Relaxed structures from a DFT study of these cases:
- bis(tert-butylimido)bis(dimethylamido)molybdenum adsorbed on a full inhibitor layer of acetylacetone (enol) (bound by Hacac + NH2* → C5H7O2* + NH3; 3.4 per nm²) on amorphous Si3N4 with 4.3 NH2 and 4.3 NH per nm²
- the reaction [C5H7O2]* + Mo(NtBu)2(NMe2)2 → NMe2* + [C5H7O2]Mo(NtBu)2(NMe2) (Mo(NtBu)2(NMe2)2 = bis(tert-butylimido)bis(dimethylamido)molybdenum) at a full inhibitor layer of acetylacetone (enol) (bound by Hacac + NH2* → C5H7O2* + NH3; 3.4 per nm²) on amorphous Si3N4 with 4.3 NH2 and 4.3 NH per nm²
- the reaction N-H* + Mo(NtBu)2(NMe2)2 → N-Mo(NtBu)2(NMe2)* + HNMe2 (Mo(NtBu)2(NMe2)2 = bis(tert-butylimido)bis(dimethylamido)molybdenum) at a full inhibitor layer of acetylacetone (enol) (bound by Hacac + NH2* → C5H7O2* + NH3; 3.4 per nm²) on amorphous Si3N4 with 4.3 NH2 and 4.3 NH per nm²
- bis(tert-butylimido)bis(dimethylamido)molybdenum adsorbed on a full inhibitor layer of acetylacetone (enol) (bound by Hacac + NH2* → C5H7O2* + NH3; 3.4 per nm²), less one molecule per cell, on amorphous Si3N4 with 4.3 NH2 and 4.3 NH per nm²
- the reaction N-H* + Mo(NtBu)2(NMe2)2 → N-Mo(NtBu)2(NMe2)* + HNMe2 (Mo(NtBu)2(NMe2)2 = bis(tert-butylimido)bis(dimethylamido)molybdenum) at a full inhibitor layer of acetylacetone (enol) (bound by Hacac + NH2* → C5H7O2* + NH3; 3.4 per nm²), less one molecule per cell, on amorphous Si3N4 with 4.3 NH2 and 4.3 NH per nm²
- the reaction [C5H7O2]* + Mo(NtBu)2(NMe2)2 → NMe2* + [C5H7O2]Mo(NtBu)2(NMe2) (Mo(NtBu)2(NMe2)2 = bis(tert-butylimido)bis(dimethylamido)molybdenum) at a full inhibitor layer of acetylacetone (enol) (bound by Hacac + NH2* → C5H7O2* + NH3; 3.4 per nm²), less one molecule per cell, on amorphous Si3N4 with 4.3 NH2 and 4.3 NH per nm²

They can include metastable forms and reference structures, such as a clean host or a free molecule. Learned potentials proposed many of the starting structures, and made any amorphous part.

A slab (C27H73MoN47O6Si31), relaxed in r2SCAN+rVV10 with the first 39 atoms held:
185
Lattice="10.7284 0 0 0.5929 10.8538 0 0 0 32.5" pbc="T T F"
H 2.188 4.547 6
H 5.754 2.33 6.18
H 10.494 4.261 6.169
H 3.997 7.335 6.398
H 6.981 8.052 6.418
H 3.483 2.948 6.589
H 6.258 10.457 6.727
H 5.228 4.859 6.786
Si 1.007 4.577 6.898
H 1.956 8.568 7.009
H 10.335 1.802 7.179
N 3.734 6.919 7.282
Si 5.192 1.868 7.478
N 3.711 2.662 7.536
N 8.811 6.255 7.483
H 2.967 10.382 7.474
N 5.474 0.144 7.553
H 8.732 0.884 7.606
H 11.187 8.916 7.608
N 0.959 6.191 7.706
Si 7.428 7.49 7.714
N 8.138 0.096 7.828
Si 4.791 5.75 7.882
Si 2.231 7.385 7.867
N 10.335 8.554 8.019
N 1.193 3.546 8.275
Si 10.277 6.88 8.401
N 3.258 10.443 8.433
Si 10.619 2.415 8.501
N 6.178 6.616 8.522
Si 6.697 0.455 8.707
N 6.376 2.136 8.839
Si 2.889 3.427 8.774
Si 9.291 9.658 8.783
Si 8.696 4.95 8.914
N 7.897 8.588 8.904
N 9.094 3.269 8.985
N 3.942 4.813 9.137
N 2.371 7.853 9.543
Si 2.254 0.796 9.61
N 0.532 1.132 9.56
Si 3.485 9.263 9.632
Si 7.502 3.026 9.841
N 9.795 5.964 9.79
N 7.275 4.738 9.895
N 3.065 2.264 9.998
N 4.985 8.641 10.012
Si 6.645 8.917 10.039
Si 6.426 6.198 10.214
N 7.108 10.53 10.347
N 9.653 10.502 10.326
Si 3.931 5.099 10.824
N 3.418 10.567 10.799
Si 10.533 0.256 10.909
Si 1.96 7.079 11.11
N 7.056 7.583 11.085
N 5.013 6.295 11.238
N 2.312 5.349 11.316
N 7.806 2.451 11.455
Si 10.023 5.761 11.458
Si 8.426 10.334 11.52
Si 3.669 2.449 11.611
N 4.652 3.787 11.573
Si 4.698 7.954 11.622
N 11.1 7.064 11.744
N 0.967 9.686 11.657
N 10.52 4.126 11.817
N 3.035 7.994 12.14
N 4.747 1.266 12.228
Si 4.387 10.699 12.238
N 10.508 1.366 12.271
Si 9.446 2.773 12.3
H 5.156 3.987 12.436
Si 1.435 4.241 12.352
N 8.951 8.859 12.403
Si 6.464 1.772 12.535
N 8.722 6.035 12.546
Si 7.908 7.51 12.534
Si 10.641 8.568 12.454
N 2.231 2.712 12.588
N 5.292 9.281 12.592
N 7.399 0.393 12.906
Si 2.153 9.344 12.887
Si 1.295 1.377 13.207
H 8.549 5.316 13.239
N 2.959 10.829 13.305
H 5.221 9.036 13.585
H 3.747 6.009 13.714
H 7.82 10.666 13.715
N 6.21 2.912 13.783
N 9.056 3.205 13.918
O 1.257 4.879 13.904
O 6.92 7.54 13.898
N 0.873 8.766 13.903
H 7.02 3.403 14.141
H 3.857 4.283 14.091
H 9.762 3.73 14.435
H 8.755 2.439 14.508
H 5.54 2.691 14.505
C 3.567 5.258 14.486
H 1.006 8.065 14.622
O 0.828 1.64 14.78
H 9.55 0.143 14.852
C 2.127 5.221 14.853
O 4.242 8.236 14.93
H 9.247 8.327 15.021
H 3.51 1.557 15.145
C 7.218 7.709 15.192
H 4.191 5.493 15.346
H 9.034 6.598 15.309
C 8.651 7.589 15.567
C 9.334 0.203 15.92
C 1.537 1.225 15.859
C 2.893 1.824 16.01
H 2.806 2.915 16.034
C 4.843 8.182 16.005
O 10.171 4.839 16.121
C 1.716 5.526 16.114
C 6.269 7.963 16.141
H 9.198 1.259 16.17
H 9.021 10.498 16.152
H 7.497 3.934 16.341
H 5.746 3.766 16.623
H 8.808 7.762 16.63
C 1.038 0.331 16.739
C 0.383 5.417 16.67
C 11.073 10.496 16.722
H 6.805 2.352 16.779
H 2.489 5.884 16.784
H 3.379 1.489 16.926
C 6.736 3.43 16.943
H 3.014 8.454 17.093
H 6.652 8.018 17.151
C 4.081 8.377 17.294
O 10.918 9.489 17.411
H 1.699 0.026 17.541
H 4.419 9.296 17.786
H 11.062 7.163 17.908
H 6.78 10.201 17.939
H 7.568 5.795 18.02
C 10.932 6.08 18.015
H 4.28 7.561 17.995
H 9.102 3.756 18.23
H 5.835 5.619 18.349
H 8.406 9.582 18.335
H 7.478 0.463 18.383
C 6.948 3.757 18.424
H 9.942 5.871 18.416
H 1.643 2.847 18.514
C 6.831 5.272 18.635
C 7.651 10.332 18.585
H 3.129 3.808 18.679
H 0.966 5.737 18.719
H 8.43 2.207 18.759
C 8.341 3.29 18.859
C 2.444 3.143 19.207
N 5.93 3.108 19.204
H 1.422 0.772 19.625
N 3.15 1.976 19.698
H 6.999 5.524 19.683
H 5.765 8.681 19.737
H 8.522 3.551 19.904
H 1.973 3.712 20.025
H 7.386 8.068 20.115
C 7.247 10.232 20.057
N 5.66 0.384 20.349
C 2.247 1.014 20.307
Mo 5.044 2.032 20.269
C 6.655 8.848 20.345
H 2.78 0.093 20.548
H 9.243 9.722 20.74
H 8.297 0.607 20.754
C 8.474 10.47 20.946
H 1.799 1.404 21.234
H 5.082 4.754 21.416
H 6.372 8.762 21.395
H 8.198 10.41 22
N 5.198 2.766 22.086
C 5.27 4.193 22.331
H 6.262 4.48 22.713
H 5.363 0.933 23.084
H 4.527 4.499 23.08
C 5.422 1.998 23.295
H 6.412 2.218 23.722
H 4.673 2.245 24.059

A slab (C27H73MoN47O6Si31), relaxed in r2SCAN+rVV10 with the first 39 atoms held:
185
Lattice="10.7284 0 0 0.5929 10.8538 0 0 0 32.5" pbc="T T F"
H 2.188 4.547 6
H 5.754 2.33 6.18
H 10.494 4.261 6.169
H 3.997 7.335 6.398
H 6.981 8.052 6.418
H 3.483 2.948 6.589
H 6.258 10.457 6.727
H 5.228 4.859 6.786
Si 1.007 4.577 6.898
H 1.956 8.568 7.009
H 10.335 1.802 7.179
N 3.734 6.919 7.282
Si 5.192 1.868 7.478
N 3.711 2.662 7.536
N 8.811 6.255 7.483
H 2.967 10.382 7.474
N 5.474 0.144 7.553
H 8.732 0.884 7.606
H 11.187 8.916 7.608
N 0.959 6.191 7.706
Si 7.428 7.49 7.714
N 8.138 0.096 7.828
Si 4.791 5.75 7.882
Si 2.231 7.385 7.867
N 10.335 8.554 8.019
N 1.193 3.546 8.275
Si 10.277 6.88 8.401
N 3.258 10.443 8.433
Si 10.619 2.415 8.501
N 6.178 6.616 8.522
Si 6.697 0.455 8.707
N 6.376 2.136 8.839
Si 2.889 3.427 8.774
Si 9.291 9.658 8.783
Si 8.696 4.95 8.914
N 7.897 8.588 8.904
N 9.094 3.269 8.985
N 3.942 4.813 9.137
N 2.371 7.853 9.543
N 0.55 1.139 9.548
Si 2.268 0.797 9.614
Si 3.49 9.26 9.631
Si 7.498 3.025 9.844
N 9.781 5.977 9.79
N 7.275 4.739 9.894
N 3.068 2.271 10.011
N 4.985 8.625 10.005
Si 6.642 8.923 10.037
Si 6.425 6.196 10.217
N 7.106 10.534 10.336
N 9.651 10.545 10.297
Si 3.936 5.087 10.83
N 3.434 10.561 10.804
Si 10.535 0.268 10.878
Si 1.972 7.072 11.104
N 7.035 7.59 11.101
N 2.315 5.342 11.315
N 5.016 6.283 11.251
Si 10.018 5.764 11.447
N 7.79 2.452 11.459
Si 8.437 10.361 11.498
Si 3.66 2.448 11.633
N 4.643 3.787 11.612
Si 4.723 7.948 11.626
N 0.982 9.685 11.589
N 0.388 7.053 11.74
N 10.5 4.12 11.79
N 3.049 7.995 12.138
N 4.739 1.266 12.242
N 10.496 1.36 12.245
Si 9.428 2.768 12.291
Si 1.414 4.236 12.33
N 8.988 8.876 12.305
Si 4.383 10.707 12.259
Si 10.655 8.58 12.402
H 5.127 3.981 12.486
N 8.705 6.032 12.534
Si 7.959 7.542 12.509
Si 6.463 1.753 12.558
N 2.211 2.715 12.607
N 5.265 9.281 12.597
Si 2.148 9.364 12.833
N 7.391 0.369 12.898
Si 1.264 1.375 13.201
N 2.939 10.838 13.305
H 8.945 5.665 13.453
H 5.797 9.288 13.461
H 7.793 10.647 13.712
N 6.212 2.857 13.843
H 3.621 6.147 13.825
N 9.071 3.097 13.938
O 1.175 4.908 13.851
N 0.872 8.796 13.853
H 6.211 5.391 14.003
O 7.187 7.846 13.955
H 7.087 3.229 14.21
H 9.629 3.824 14.378
H 3.741 4.49 14.422
H 9.085 2.276 14.528
H 5.608 2.512 14.578
H 0.982 8.085 14.565
C 3.359 5.487 14.659
O 0.714 1.596 14.755
C 1.883 5.468 14.815
H 10.273 10.781 14.932
C 6.583 5.765 14.96
C 6.576 7.242 14.969
H 7.61 5.41 15.072
O 6.335 10.206 15.213
H 3.376 1.656 15.259
O 9.734 5.673 15.277
H 3.839 5.862 15.56
H 5.984 5.35 15.767
C 1.368 1.369 15.911
H 2.586 3.107 15.9
C 1.261 6.027 15.894
C 9.855 10.803 15.935
C 2.699 2.028 16.036
C 5.994 7.974 15.962
H 8.702 0.882 16.057
C 10.557 6.133 16.078
C 5.921 9.417 16.068
H 9.157 9.977 16.072
H 7.786 2.864 16.445
H 1.896 6.458 16.657
H 5.551 7.404 16.77
C 0.838 0.634 16.915
H 3.141 1.84 17.012
C 10.909 10.738 17.007
H 8.167 4.464 17.101
H 9.012 7.037 17.232
H 4.154 9.885 17.156
C 8.162 3.396 17.323
C 10.082 6.846 17.308
C 5.238 9.946 17.306
H 5.482 2.82 17.356
H 4.913 0.135 17.459
H 9.193 3.083 17.51
H 10.612 7.786 17.475
H 1.442 0.551 17.811
H 5.697 4.474 17.969
O 10.713 10.06 18.015
H 7.128 0.978 18.124
C 5.816 3.415 18.211
H 0.829 3.959 18.18
H 10.256 6.217 18.188
H 5.482 9.359 18.192
C 7.284 3.102 18.542
H 2.488 3.721 18.76
C 7.421 1.632 18.949
C 1.529 4.196 18.984
H 1.678 5.278 19.008
H 7.675 7.98 18.962
H 5.177 3.189 19.067
H 8.455 1.403 19.211
H 10.775 1.949 19.473
H 6.69 6.603 19.521
N 7.695 3.955 19.625
H 6.789 1.414 19.812
C 7.418 7.353 19.83
H 9.844 8.343 19.834
H 1.679 1.657 20.098
C 0.743 2.194 20.277
C 0.989 3.704 20.331
N 8.605 6.721 20.367
N 10.48 4.38 20.625
H 6.942 8.01 20.573
Mo 8.773 4.793 20.732
C 9.632 7.694 20.694
H 10.552 7.189 20.989
H 0.317 1.846 21.219
H 2.955 3.548 21.244
C 1.995 4.032 21.441
H 2.153 5.11 21.505
H 9.315 8.34 21.525
H 6.226 3.814 22.004
H 1.62 3.68 22.404
N 8.182 4.33 22.549
C 6.843 3.903 22.897
H 6.865 2.928 23.406
H 10.057 4.683 23.416
H 6.362 4.618 23.579
C 9.047 4.401 23.708
H 9.092 3.429 24.221
H 8.681 5.139 24.434

A slab (C15H43N43O6Si31), relaxed in r2SCAN+rVV10 with the first 39 atoms held:
138
Lattice="10.7284 0 0 0.5929 10.8538 0 0 0 27.5" pbc="T T F"
H 2.188 4.547 6
H 5.754 2.33 6.18
H 10.494 4.261 6.169
H 3.997 7.335 6.398
H 6.981 8.052 6.417
H 3.483 2.948 6.589
H 6.258 10.457 6.727
H 5.228 4.859 6.786
Si 1.007 4.577 6.898
H 1.956 8.568 7.009
H 10.335 1.802 7.178
N 3.734 6.919 7.282
Si 5.192 1.868 7.478
N 3.711 2.662 7.536
N 8.811 6.255 7.483
H 2.967 10.382 7.474
N 5.474 0.144 7.553
H 8.732 0.884 7.605
H 11.187 8.916 7.608
N 0.959 6.191 7.706
Si 7.428 7.49 7.714
N 8.138 0.096 7.828
Si 4.791 5.75 7.882
Si 2.231 7.385 7.867
N 10.335 8.554 8.019
N 1.193 3.546 8.275
Si 10.277 6.88 8.401
N 3.258 10.443 8.433
Si 10.619 2.415 8.501
N 6.178 6.616 8.522
Si 6.697 0.455 8.707
N 6.376 2.136 8.839
Si 2.889 3.427 8.774
Si 9.291 9.658 8.783
Si 8.696 4.95 8.914
N 7.897 8.588 8.904
N 9.094 3.269 8.985
N 3.942 4.813 9.137
N 2.371 7.853 9.543
N 0.548 1.138 9.549
Si 2.267 0.796 9.613
Si 3.49 9.26 9.63
Si 7.499 3.026 9.842
N 9.781 5.976 9.792
N 7.274 4.739 9.893
N 3.068 2.27 10.008
N 4.985 8.625 10.004
Si 6.643 8.921 10.039
Si 6.425 6.196 10.216
N 7.106 10.533 10.337
N 9.652 10.539 10.3
Si 3.935 5.09 10.829
N 3.432 10.561 10.803
Si 10.535 0.265 10.881
Si 1.969 7.076 11.105
N 7.041 7.587 11.099
N 2.315 5.346 11.313
N 5.016 6.285 11.251
N 7.792 2.453 11.456
Si 10.018 5.765 11.451
Si 8.436 10.358 11.5
Si 3.661 2.45 11.629
N 4.645 3.788 11.606
Si 4.718 7.949 11.626
N 0.978 9.683 11.598
N 0.385 7.056 11.743
N 10.501 4.122 11.798
N 3.046 7.998 12.14
N 4.739 1.267 12.238
N 10.498 1.362 12.246
Si 9.427 2.768 12.291
Si 1.418 4.241 12.332
N 8.982 8.874 12.318
Si 4.382 10.707 12.257
Si 10.65 8.579 12.412
H 5.13 3.983 12.48
N 8.707 6.031 12.543
Si 7.954 7.536 12.515
Si 6.462 1.755 12.551
N 2.215 2.719 12.6
N 5.266 9.282 12.593
Si 2.145 9.365 12.841
N 7.394 0.374 12.897
Si 1.267 1.381 13.198
N 2.94 10.841 13.305
H 8.923 5.634 13.455
H 5.797 9.29 13.458
H 7.781 10.649 13.706
N 6.212 2.864 13.834
H 3.606 6.175 13.774
N 9.064 3.103 13.937
O 1.187 4.915 13.855
N 0.87 8.798 13.862
O 7.161 7.819 13.951
H 6.29 5.331 14.129
H 7.088 3.235 14.198
H 9.659 3.794 14.386
H 3.783 4.523 14.373
H 9.023 2.28 14.523
H 5.618 2.51 14.574
C 3.385 5.512 14.617
H 0.964 8.112 14.6
O 0.738 1.624 14.753
C 1.915 5.453 14.818
H 9.598 0.039 14.876
C 6.588 7.243 15.001
C 6.641 5.767 15.066
H 7.678 5.451 15.213
O 6.343 10.209 15.156
H 3.411 1.736 15.254
O 9.775 5.601 15.393
H 3.88 5.901 15.502
C 1.419 1.351 15.888
H 2.559 3.139 15.916
H 6.043 5.382 15.89
C 9.896 10.838 15.924
C 2.718 2.065 16.037
C 1.322 5.927 15.951
C 6.006 8.001 15.974
C 5.936 9.445 16.038
H 9.127 10.077 16.05
H 8.897 0.958 16.213
C 10.628 5.933 16.224
H 1.976 6.326 16.717
C 0.946 0.5 16.822
H 5.584 7.456 16.808
C 11.069 10.514 16.808
H 3.166 1.875 17.01
H 4.2 10.093 17.062
C 5.274 10.02 17.263
H 5.062 0.17 17.445
C 10.21 6.403 17.587
O 11.019 9.562 17.582
H 1.571 0.339 17.693
H 10.361 7.486 17.654
H 9.159 6.176 17.75
H 5.405 9.396 18.146
H 10.823 5.948 18.368

A slab (C27H73MoN47O6Si31), relaxed in r2SCAN+rVV10 with the first 39 atoms held:
185
Lattice="10.7284 0 0 0.5929 10.8538 0 0 0 32.5" pbc="T T F"
H 2.188 4.547 6
H 5.754 2.33 6.18
H 10.494 4.261 6.169
H 3.997 7.335 6.398
H 6.981 8.052 6.418
H 3.483 2.948 6.589
H 6.258 10.457 6.727
H 5.228 4.859 6.786
Si 1.007 4.577 6.898
H 1.956 8.568 7.009
H 10.335 1.802 7.179
N 3.734 6.919 7.282
Si 5.192 1.868 7.478
N 3.711 2.662 7.536
N 8.811 6.255 7.483
H 2.967 10.382 7.474
N 5.474 0.144 7.553
H 8.732 0.884 7.606
H 11.187 8.916 7.608
N 0.959 6.191 7.706
Si 7.428 7.49 7.714
N 8.138 0.096 7.828
Si 4.791 5.75 7.882
Si 2.231 7.385 7.867
N 10.335 8.554 8.019
N 1.193 3.546 8.275
Si 10.277 6.88 8.401
N 3.258 10.443 8.433
Si 10.619 2.415 8.501
N 6.178 6.616 8.522
Si 6.697 0.455 8.707
N 6.376 2.136 8.839
Si 2.889 3.427 8.774
Si 9.291 9.658 8.783
Si 8.696 4.95 8.914
N 7.897 8.588 8.904
N 9.094 3.269 8.985
N 3.942 4.813 9.137
N 2.371 7.853 9.543
Si 2.276 0.804 9.618
N 0.555 1.166 9.581
Si 3.488 9.266 9.634
N 9.786 5.971 9.784
Si 7.491 3.016 9.891
N 7.277 4.737 9.907
N 3.096 2.275 10.009
N 4.986 8.631 9.998
Si 6.641 8.919 10.034
Si 6.423 6.193 10.214
N 7.097 10.531 10.336
N 9.647 10.569 10.302
Si 3.934 5.081 10.815
N 3.458 10.576 10.798
Si 10.525 0.303 10.907
Si 1.971 7.059 11.08
N 7.026 7.585 11.097
N 5.004 6.285 11.234
N 2.299 5.321 11.273
Si 10.025 5.754 11.441
N 7.772 2.472 11.541
Si 8.423 10.368 11.484
Si 3.684 2.435 11.637
N 4.649 3.796 11.637
Si 4.71 7.953 11.608
N 0.984 9.705 11.564
N 0.387 7.053 11.707
N 10.503 4.102 11.763
N 3.037 7.99 12.109
N 4.753 1.272 12.281
N 10.482 1.369 12.324
Si 9.401 2.79 12.324
Si 1.407 4.2 12.283
Si 10.657 8.583 12.347
N 8.981 8.865 12.293
Si 4.405 10.7 12.258
H 5.094 4.079 12.501
N 8.738 6.057 12.539
Si 7.939 7.54 12.508
N 2.202 2.687 12.568
N 5.287 9.267 12.597
Si 6.456 1.726 12.805
Si 2.153 9.355 12.806
N 7.423 0.332 12.917
H 3.566 5.746 13.137
Si 1.284 1.348 13.23
H 8.569 5.329 13.225
N 2.955 10.81 13.288
H 5.253 9.056 13.603
H 7.905 10.554 13.695
O 1.186 4.865 13.844
N 0.863 8.775 13.802
N 9.007 3.272 13.918
O 7.055 7.689 13.943
H 8.019 3.342 14.176
C 3.408 5.731 14.2
N 6.305 2.48 14.325
H 5.368 2.866 14.411
H 9.647 3.805 14.499
H 6.364 4.902 14.456
H 0.992 8.023 14.468
H 3.275 2.64 14.638
H 3.927 4.862 14.626
C 1.989 5.605 14.578
H 3.829 6.636 14.622
H 9.541 8.45 14.838
O 0.909 1.486 14.867
H 8.61 1.884 15.246
H 9.226 6.752 15.178
C 7.487 7.98 15.175
O 4.515 8.562 15.172
H 5.604 6.183 15.394
C 8.933 7.773 15.441
C 6.156 5.252 15.47
H 9.268 10.451 15.496
H 6.953 0.071 15.636
C 2.877 2.63 15.651
C 1.874 1.554 15.821
H 2.404 3.599 15.826
C 1.604 6.158 15.769
H 0.683 10.099 15.76
H 7.117 5.487 15.952
C 7.94 0.146 16.086
N 8.331 1.56 16.185
N 5.381 4.26 16.198
H 2.355 6.799 16.206
C 6.648 8.348 16.186
C 5.204 8.413 16.186
H 3.691 2.495 16.35
O 10.354 4.984 16.353
H 9.169 7.943 16.489
H 1.606 8.803 16.465
H 10.282 1.055 16.724
C 0.554 5.746 16.651
C 0.983 9.667 16.709
Mo 6.624 2.793 16.76
H 3.804 5.465 16.857
C 1.956 0.824 16.962
H 9.866 2.754 16.966
C 9.508 1.731 17.052
H 8.48 10.576 17.089
H 7.124 8.429 17.153
C 4.589 4.826 17.268
H 10.857 9.315 17.287
H 3.872 7.312 17.391
C 4.495 8.197 17.498
H 2.742 1.174 17.619
H 8.662 6.024 17.585
C 1.826 10.569 17.552
N 5.684 1.665 17.727
H 3.825 9.028 17.703
H 4.101 4.034 17.836
N 7.453 3.739 17.972
H 5.186 5.421 17.974
H 9.24 1.515 18.084
C 0.751 6.234 18.076
H 1.374 7.126 18.128
H 7.046 6.38 18.217
H 5.159 8.049 18.346
H 6.141 10.012 18.417
C 8.041 6.019 18.478
H 1.253 5.442 18.64
H 10.53 6.425 18.566
H 10.012 4.057 18.663
O 1.995 10.307 18.743
H 4.505 10.658 18.661
C 7.944 4.594 19.033
C 5.519 1.185 19.1
C 5.518 10.641 19.05
H 8.461 6.692 19.231
H 7.478 0.297 19.342
H 3.571 2.091 19.391
C 9.318 4.092 19.498
H 7.432 2.018 19.723
C 6.878 1.088 19.798
C 4.559 2.109 19.854
H 4.922 3.133 19.866
H 9.24 3.097 19.938
H 6.009 4.984 19.957
H 5.483 10.206 20.053
C 7.002 4.639 20.245
H 9.713 4.768 20.26
H 6.911 3.674 20.74
H 6.739 0.839 20.852
H 4.447 1.764 20.885
H 7.41 5.349 20.968

A slab (C25H66MoN46O6Si31), relaxed in r2SCAN+rVV10 with the first 39 atoms held:
175
Lattice="10.7284 0 0 0.5929 10.8538 0 0 0 32.5" pbc="T T F"
H 2.188 4.547 6
H 5.754 2.33 6.18
H 10.494 4.261 6.169
H 3.997 7.335 6.398
H 6.981 8.052 6.418
H 3.483 2.948 6.589
H 6.258 10.457 6.727
H 5.228 4.859 6.786
Si 1.007 4.577 6.898
H 1.956 8.568 7.009
H 10.335 1.802 7.179
N 3.734 6.919 7.282
Si 5.192 1.868 7.478
N 3.711 2.662 7.536
N 8.811 6.255 7.483
H 2.967 10.382 7.474
N 5.474 0.144 7.553
H 8.732 0.884 7.606
H 11.187 8.916 7.608
N 0.959 6.191 7.706
Si 7.428 7.49 7.714
N 8.138 0.096 7.828
Si 4.791 5.75 7.882
Si 2.231 7.385 7.867
N 10.335 8.554 8.019
N 1.193 3.546 8.275
Si 10.277 6.88 8.401
N 3.258 10.443 8.433
Si 10.619 2.415 8.501
N 6.178 6.616 8.522
Si 6.697 0.455 8.707
N 6.376 2.136 8.839
Si 2.889 3.427 8.774
Si 9.291 9.658 8.783
Si 8.696 4.95 8.914
N 7.897 8.588 8.904
N 9.094 3.269 8.985
N 3.942 4.813 9.137
N 2.371 7.853 9.543
Si 2.274 0.804 9.61
N 0.554 1.149 9.561
Si 3.487 9.266 9.635
N 9.785 5.974 9.786
Si 7.479 3.023 9.887
N 7.276 4.739 9.903
N 3.101 2.27 9.999
N 4.985 8.637 10.005
Si 6.642 8.919 10.034
Si 6.428 6.2 10.215
N 7.103 10.53 10.344
N 9.651 10.54 10.303
Si 3.944 5.091 10.819
N 3.449 10.581 10.797
Si 10.525 0.286 10.894
Si 1.977 7.067 11.094
N 7.037 7.589 11.089
N 5.014 6.291 11.241
N 2.325 5.338 11.297
Si 10.025 5.766 11.448
N 7.744 2.476 11.544
Si 8.432 10.338 11.493
Si 3.701 2.445 11.616
N 4.684 3.793 11.603
Si 4.708 7.956 11.617
N 0.974 9.708 11.618
N 0.392 7.058 11.715
N 10.521 4.118 11.76
N 3.04 7.994 12.121
N 4.762 1.279 12.279
N 10.476 1.393 12.257
Si 9.407 2.813 12.306
Si 1.423 4.221 12.291
N 8.98 8.85 12.321
Si 4.395 10.711 12.253
Si 10.659 8.567 12.395
N 2.232 2.705 12.549
H 5.129 4.087 12.463
N 8.735 6.051 12.541
Si 7.931 7.522 12.514
N 5.284 9.285 12.595
Si 6.479 1.707 12.761
Si 2.154 9.349 12.848
N 7.436 0.323 12.917
Si 1.277 1.382 13.155
H 8.599 5.315 13.236
N 2.943 10.832 13.29
H 3.802 5.815 13.559
H 5.218 9.043 13.584
H 7.967 10.599 13.742
O 1.218 4.875 13.837
N 9.02 3.392 13.854
O 6.972 7.634 13.899
N 0.877 8.756 13.857
H 3.73 4.137 14.143
N 6.265 2.39 14.357
H 5.272 2.633 14.394
H 8.214 3.082 14.371
H 9.72 3.832 14.44
C 3.534 5.178 14.404
H 1.03 8.006 14.52
H 10.175 10.73 14.646
O 0.809 1.66 14.72
C 2.093 5.329 14.72
H 9.296 8.729 14.765
O 4.21 8.091 14.903
H 3.42 1.624 14.988
C 7.242 8.214 15.074
H 4.148 5.464 15.246
H 9.374 1.393 15.468
C 8.654 8.236 15.493
C 9.314 0.318 15.606
H 8.99 7.195 15.55
H 5.947 6.008 15.673
C 1.502 1.147 15.757
O 10.076 5.606 15.784
H 8.303 0.029 15.895
C 2.861 1.71 15.923
C 1.687 5.916 15.879
C 4.852 8.385 15.914
C 6.273 8.627 15.947
H 7.463 5.157 15.962
H 2.771 2.779 16.158
C 0.336 6.091 16.342
C 6.513 5.443 16.419
Mo 6.559 2.558 16.497
H 2.467 6.339 16.494
H 8.795 8.71 16.461
C 0.935 0.274 16.617
H 10.498 3.56 16.612
H 3.428 1.223 16.704
C 10.863 10.711 16.661
N 5.758 4.282 16.851
H 6.668 9.002 16.879
H 3.14 8.8 17.137
N 8.15 2.757 17.198
C 4.147 8.4 17.249
H 3.992 5.32 17.283
H 6.724 6.11 17.265
H 0.62 7.921 17.445
H 2.121 10.806 17.464
N 5.576 1.633 17.627
C 10.521 3.228 17.645
C 10.936 6.92 17.596
H 4.059 7.364 17.588
O 10.473 10.023 17.608
H 0.299 2.27 17.698
C 4.683 4.614 17.753
H 9.9 7.022 17.904
H 4.118 3.723 18.014
H 8.742 5.229 18.031
H 4.698 8.935 18.018
C 9.107 3.111 18.236
H 0.374 3.948 18.225
H 0.783 6.457 18.404
H 4.193 10.793 18.384
H 6.581 9.963 18.552
H 5.068 5.088 18.669
C 8.671 4.469 18.805
H 7.293 0.188 19.032
C 5.329 1.129 18.969
H 9.378 1.077 18.954
H 3.191 1.547 18.986
C 3.865 0.697 19.116
H 7.642 4.428 19.167
C 6.845 10.784 19.217
C 9.171 2.068 19.357
H 9.325 4.747 19.635
H 6.518 2.748 19.816
H 8.257 2.028 19.945
C 5.583 2.231 20.01
H 9.99 2.338 20.03
H 4.779 2.966 19.997
H 3.7 0.283 20.113
H 6.738 10.436 20.247
H 5.622 1.794 21.01
